Relaxed structures: Pm-3m TiTc(110) on P4mm BaTiO3(100)

6 cells of TiTc(110) on 5 of BaTiO3(100), with [1-10] along [02-1]; the film is strained by +2.2% and −2.9% in the plane and +0.1% along its normal. The learned potential PET-MAD placed the film on the substrate, for up to three pairs of terminations. DFT then relaxed up to 6 Å on each side of the interface, with the rest of the substrate held and the rest of the film rigid, and the same atoms of each slab alone.

The interface (25 Ba, 75 O, 36 Tc and 61 Ti atoms), relaxed in r2SCAN+rVV10:
197
Lattice="-7.9523 4.0379 0 -3.9762 -8.0758 0 0 0 44.8" pbc="T T F"
O -5.971 -6.108 7.015
O -9.947 -2.07 7.015
O -5.971 -2.07 7.015
O -1.995 -2.07 7.015
O -5.971 1.968 7.015
Ba -3.967 -8.055 7.06
Ba -7.943 -4.018 7.06
Ba -3.967 -4.018 7.06
Ba -7.943 0.02 7.06
Ba -3.966 0.02 7.06
O -3.985 -6.096 8.926
Ti -5.949 -6.001 8.908
O -9.943 -4.107 8.918
O -5.966 -4.107 8.918
O -7.961 -2.058 8.926
O -3.985 -2.058 8.926
Ti -9.925 -1.964 8.908
Ti -5.949 -1.964 8.908
Ti -1.972 -1.964 8.908
O -9.943 -0.069 8.918
O -5.966 -0.069 8.918
O -1.99 -0.069 8.918
O -7.961 1.98 8.926
O -3.985 1.98 8.926
Ti -5.949 2.074 8.908
Ba -3.973 -8.062 10.966
O -5.966 -6.103 10.955
Ba -7.949 -4.024 10.966
Ba -3.973 -4.024 10.966
O -9.943 -2.065 10.955
O -5.966 -2.065 10.955
O -1.99 -2.065 10.955
Ba -7.949 0.014 10.966
Ba -3.973 0.014 10.966
O -5.966 1.973 10.955
O -3.976 -6.101 12.926
Ti -5.964 -5.989 12.926
O -9.94 -4.123 12.926
O -5.964 -4.123 12.926
O -7.952 -2.064 12.926
O -3.976 -2.063 12.926
Ti -9.94 -1.951 12.926
Ti -5.964 -1.951 12.926
Ti -1.988 -1.951 12.926
O -9.94 -0.085 12.926
O -5.964 -0.085 12.926
O -1.988 -0.085 12.926
O -7.952 1.974 12.926
O -3.976 1.974 12.926
Ti -5.964 2.087 12.926
Ba -3.976 -8.063 14.914
O -5.964 -6.101 14.914
Ba -7.952 -4.025 14.914
Ba -3.976 -4.025 14.914
O -9.94 -2.064 14.914
O -5.964 -2.063 14.914
O -1.988 -2.063 14.914
Ba -7.952 0.013 14.914
Ba -3.976 0.013 14.914
O -5.964 1.974 14.914
O -3.976 -6.101 16.902
Ti -5.964 -5.989 16.902
O -9.94 -4.123 16.902
O -5.964 -4.123 16.902
O -7.952 -2.064 16.902
O -3.976 -2.063 16.902
Ti -9.94 -1.951 16.902
Ti -5.964 -1.951 16.902
Ti -1.988 -1.951 16.902
O -9.94 -0.085 16.902
O -5.964 -0.085 16.902
O -1.988 -0.085 16.902
O -7.952 1.974 16.902
O -3.976 1.974 16.902
Ti -5.964 2.087 16.902
Ba -3.976 -8.063 18.89
O -5.964 -6.101 18.89
Ba -7.952 -4.025 18.89
Ba -3.976 -4.025 18.89
O -9.94 -2.064 18.89
O -5.964 -2.063 18.89
O -1.988 -2.063 18.89
Ba -7.952 0.013 18.89
Ba -3.976 0.013 18.89
O -5.964 1.974 18.89
Ti -5.965 -6.009 20.839
Ti -5.962 2.06 20.839
O -3.987 -6.105 20.878
O -9.951 -4.141 20.896
O -5.966 -4.13 20.91
O -7.964 -2.063 20.922
O -3.982 -2.079 20.897
Ti -9.961 -1.953 20.882
Ti -5.953 -1.958 20.858
Ti -1.975 -1.964 20.861
O -9.949 -0.08 20.904
O -5.96 -0.09 20.869
O -1.985 -0.087 20.894
O -7.958 1.964 20.902
O -3.957 1.959 20.905
Ba -7.986 -4.014 22.814
O -5.947 1.895 22.821
O -5.9 -6.153 22.901
Ba -11.914 -4.043 22.871
Ba -3.977 -4.03 22.862
O -10.044 -2.074 22.879
O -5.934 -2.006 22.892
O -1.998 -2.045 22.892
Ba -3.961 -0.074 22.877
Ba -7.953 -0.04 22.862
Ti -5.903 2.036 24.721
Ti -6.049 -6.001 24.791
O -6.111 -4.07 24.804
O -3.955 1.795 24.787
O -9.768 -4.151 24.885
O -2.069 -4.014 24.881
Ti -6.083 -2.101 24.871
Ti -1.804 -2.086 24.855
Ti -9.938 -1.978 24.939
O -8.025 -1.95 24.945
O -7.828 2.04 24.951
O -1.851 -0.141 25.181
O -6.082 -0.024 25.177
O -4.155 -5.925 25.415
O -4.036 -2.034 25.364
Tc -6.604 -3.997 26.909
Ti -4.028 -3.549 26.872
Tc -9.49 0.481 26.941
Tc -4.055 1.555 26.863
Tc -8.169 3.26 26.878
Ti -9.441 -4.368 26.969
Ti -8.017 -1.815 27.033
Tc -5.384 -1.147 26.983
Ti -2.841 -0.766 26.971
Ti -6.919 0.944 26.955
Tc -10.711 -2.145 27.173
Ti -5.273 -6.356 27.262
Tc -3.446 -2.336 29.063
Tc -7.423 -0.327 29.112
Ti -8.776 2.04 29.094
Tc -6.106 2.351 29.092
Ti -7.414 -5.353 29.187
Tc -4.764 -4.998 29.173
Ti -11.361 -3.427 29.234
Tc -8.69 -3.052 29.158
Ti -6.041 -2.663 29.169
Ti -10.048 -0.686 29.199
Ti -4.8 0.065 29.178
Tc -2.136 0.356 29.155
Ti -9.397 -4.377 31.341
Tc -6.741 -4.031 31.335
Ti -4.088 -3.694 31.346
Tc -10.722 -2.018 31.332
Ti -8.068 -1.673 31.335
Tc -5.434 -1.334 31.318
Ti -2.793 -1.003 31.326
Tc -9.405 0.688 31.318
Ti -6.774 1.029 31.316
Tc -4.109 1.357 31.327
Tc -8.091 3.361 31.325
Ti -5.429 -6.394 31.354
Ti -7.419 -5.378 33.49
Tc -4.766 -5.041 33.497
Ti -11.395 -3.359 33.49
Tc -8.742 -3.022 33.497
Ti -6.094 -2.686 33.49
Tc -3.441 -2.349 33.497
Ti -10.07 -0.667 33.49
Tc -7.417 -0.33 33.497
Ti -4.769 0.006 33.49
Tc -2.116 0.343 33.497
Ti -8.745 2.025 33.49
Tc -6.092 2.362 33.497
Ti -5.432 -6.385 35.648
Ti -9.408 -4.366 35.648
Ti -4.106 -3.693 35.648
Ti -8.082 -1.674 35.648
Ti -2.781 -1.001 35.648
Ti -6.757 1.018 35.648
Tc -6.756 -4.03 35.673
Tc -10.732 -2.011 35.673
Tc -5.431 -1.338 35.673
Tc -9.407 0.681 35.673
Tc -4.105 1.354 35.673
Tc -8.082 3.373 35.673
Ti -7.42 -5.38 37.743
Ti -11.396 -3.361 37.743
Ti -6.094 -2.688 37.743
Ti -10.07 -0.669 37.743
Ti -4.769 0.004 37.743
Ti -8.745 2.023 37.743
Tc -4.768 -5.043 37.807
Tc -8.744 -3.024 37.807
Tc -3.443 -2.351 37.807
Tc -7.419 -0.332 37.807
Tc -2.117 0.341 37.807
Tc -6.094 2.36 37.807

The strained slab of Pm-3m TiTc(110) alone (36 Tc and 36 Ti atoms), relaxed in r2SCAN+rVV10:
72
Lattice="-7.9523 4.0379 0 -3.9762 -8.0758 0 0 0 24" pbc="T T F"
Tc -6.768 -4.112 6.581
Tc -10.744 -2.093 6.581
Tc -5.442 -1.42 6.581
Tc -9.418 0.599 6.581
Tc -4.117 1.272 6.581
Tc -8.093 3.291 6.581
Ti -5.442 -6.467 6.654
Ti -9.418 -4.448 6.654
Ti -4.117 -3.775 6.654
Ti -8.093 -1.756 6.654
Ti -2.791 -1.083 6.654
Ti -6.767 0.936 6.654
Ti -7.43 -5.457 8.748
Tc -4.779 -5.121 8.726
Ti -11.406 -3.439 8.748
Tc -8.755 -3.102 8.726
Ti -6.105 -2.766 8.748
Tc -3.454 -2.429 8.726
Ti -10.081 -0.747 8.748
Tc -7.43 -0.41 8.726
Ti -4.779 -0.074 8.748
Tc -2.129 0.263 8.726
Ti -8.755 1.945 8.748
Tc -6.105 2.282 8.726
Ti -5.442 -6.467 10.935
Ti -9.418 -4.448 10.935
Tc -6.767 -4.112 10.91
Ti -4.117 -3.775 10.935
Tc -10.744 -2.093 10.91
Ti -8.093 -1.756 10.935
Tc -5.442 -1.42 10.91
Ti -2.791 -1.083 10.935
Tc -9.418 0.599 10.91
Ti -6.767 0.936 10.935
Tc -4.117 1.272 10.91
Tc -8.093 3.291 10.91
Ti -7.431 -5.458 13.082
Tc -4.778 -5.121 13.089
Ti -11.407 -3.439 13.082
Tc -8.754 -3.102 13.089
Ti -6.106 -2.766 13.082
Tc -3.453 -2.429 13.089
Ti -10.082 -0.747 13.082
Tc -7.429 -0.41 13.089
Ti -4.78 -0.074 13.082
Tc -2.127 0.263 13.089
Ti -8.757 1.945 13.082
Tc -6.104 2.282 13.089
Ti -5.444 -6.464 15.239
Ti -9.42 -4.445 15.239
Ti -4.118 -3.773 15.239
Ti -8.094 -1.754 15.239
Ti -2.793 -1.081 15.239
Ti -6.769 0.938 15.239
Tc -6.768 -4.11 15.264
Tc -10.744 -2.091 15.264
Tc -5.443 -1.418 15.264
Tc -9.419 0.601 15.264
Tc -4.117 1.274 15.264
Tc -8.093 3.293 15.264
Ti -7.431 -5.459 17.334
Ti -11.408 -3.44 17.334
Ti -6.106 -2.767 17.334
Ti -10.082 -0.749 17.334
Ti -4.781 -0.076 17.334
Ti -8.757 1.944 17.334
Tc -4.78 -5.122 17.399
Tc -8.756 -3.103 17.399
Tc -3.455 -2.43 17.399
Tc -7.431 -0.411 17.399
Tc -2.129 0.262 17.399
Tc -6.106 2.281 17.399
